Relaxed structures: monolayer WSi2N4 on V(100)

The learned potential PET-MAD placed the sheet on the contact. DFT then relaxed the sheet and the contact's outer planes.

The sheet on a slab of the contact (N24Si12V30W6), relaxed in r2SCAN+rVV10:
72
Lattice="2.8919 0 0 0 15.0265 0 0 0 30.7946" pbc="T T F"
V 1.446 1.503 7.1
V 1.446 4.508 7.1
V 1.446 7.513 7.1
V 1.446 10.519 7.1
V 1.446 13.524 7.1
V 0 0 8.429
V 0 3.005 8.429
V 0 6.011 8.429
V 0 9.016 8.429
V 0 12.021 8.429
V 1.446 1.503 9.924
V 1.446 4.508 9.924
V 1.446 7.513 9.924
V 1.446 10.519 9.924
V 1.446 13.524 9.924
V 0 0 11.466
V 0 3.005 11.466
V 0 6.011 11.466
V 0 9.016 11.466
V 0 12.021 11.466
V 1.423 10.547 12.938
V 1.431 1.41 12.967
V 1.484 4.495 13.008
V 1.427 7.572 12.964
V 1.388 13.466 12.96
V 0.082 6.309 14.327
V 0.145 2.645 14.366
V 2.485 14.724 14.432
V 2.538 9.287 14.468
V 0.246 11.909 14.499
N 1.953 9.406 16.641
N 1.978 14.593 16.647
N 0.462 2.077 16.694
N 0.452 6.915 16.675
N 0.508 12.023 16.663
N 1.933 4.512 16.81
Si 0.504 10.312 17.049
Si 1.956 12.885 17.1
Si 0.523 0.392 17.178
Si 1.905 7.767 17.18
Si 1.913 2.863 17.255
Si 0.484 5.301 17.29
N 0.5 10.32 18.819
N 1.948 12.871 18.845
N 0.51 0.357 18.904
N 1.928 7.791 18.905
N 1.933 2.832 18.975
N 0.491 5.326 19.001
W 0.49 8.67 20.129
W 1.945 11.174 20.079
W 0.502 13.683 20.119
W 1.948 1.157 20.188
W 0.491 3.657 20.234
W 1.936 6.164 20.222
N 0.497 10.352 21.344
N 0.503 0.304 21.415
N 1.936 7.861 21.409
N 1.947 12.835 21.354
N 1.939 2.812 21.471
N 0.491 5.333 21.478
Si 0.499 0.31 23.15
Si 1.94 7.849 23.143
Si 0.498 10.35 23.083
Si 1.945 12.841 23.091
Si 1.941 2.817 23.204
Si 0.494 5.333 23.208
N 1.943 9.527 23.595
N 0.499 12.012 23.581
N 1.945 14.497 23.624
N 0.496 1.972 23.68
N 1.94 4.492 23.701
N 0.494 7.019 23.656

The sheet on a slab of the contact (N24Si12V35W6), relaxed in r2SCAN+rVV10:
77
Lattice="2.8919 0 0 0 15.0265 0 0 0 32.3054" pbc="T T F"
V 0 0 7.174
V 0 3.005 7.174
V 0 6.011 7.174
V 0 9.016 7.174
V 0 12.021 7.174
V 1.446 1.503 8.498
V 1.446 4.508 8.498
V 1.446 7.513 8.498
V 1.446 10.519 8.498
V 1.446 13.524 8.498
V 0 0 9.996
V 0 3.005 9.996
V 0 6.011 9.996
V 0 9.016 9.996
V 0 12.021 9.996
V 1.446 1.503 11.536
V 1.446 4.508 11.536
V 1.446 7.513 11.536
V 1.446 10.519 11.536
V 1.446 13.524 11.536
V 0 0 13.019
V 0 3.005 13.019
V 0 6.011 13.019
V 0 9.016 13.019
V 0 12.021 13.019
V 1.468 1.534 14.522
V 1.523 4.447 14.537
V 1.455 7.418 14.537
V 1.457 13.59 14.537
V 1.398 10.505 14.568
V 2.793 12.35 15.908
V 0.453 5.684 16.018
V 2.738 8.61 15.952
V 0.386 0.278 16.069
V 2.639 2.876 16.091
N 0.987 0.379 18.217
N 2.418 3.01 18.247
N 0.956 5.568 18.221
N 2.484 12.919 18.243
N 2.469 8.078 18.261
N 1.007 10.516 18.377
Si 2.435 1.293 18.607
Si 0.972 3.867 18.683
Si 2.411 6.394 18.748
Si 1.019 8.867 18.82
Si 1.032 13.77 18.752
Si 2.456 11.304 18.859
N 2.437 1.299 20.386
N 0.985 3.851 20.423
N 2.426 6.361 20.474
N 1.002 8.836 20.541
N 1.009 13.793 20.475
N 2.447 11.33 20.569
W 0.991 2.152 21.648
W 2.432 4.662 21.693
W 2.448 14.675 21.697
W 0.988 7.162 21.757
W 2.445 9.661 21.801
W 1.002 12.168 21.791
N 2.44 1.329 22.912
N 0.988 3.812 22.926
N 2.433 6.31 22.985
N 0.997 8.817 23.039
N 2.446 11.337 23.046
N 1.002 13.865 22.977
Si 2.439 1.328 24.651
Si 0.991 3.819 24.662
Si 2.438 6.315 24.72
Si 0.997 13.854 24.711
Si 0.996 8.822 24.772
Si 2.444 11.338 24.776
N 0.994 0.505 25.164
N 2.437 2.99 25.152
N 0.992 5.476 25.194
N 2.442 7.977 25.249
N 2.443 13.023 25.223
N 0.998 10.496 25.27
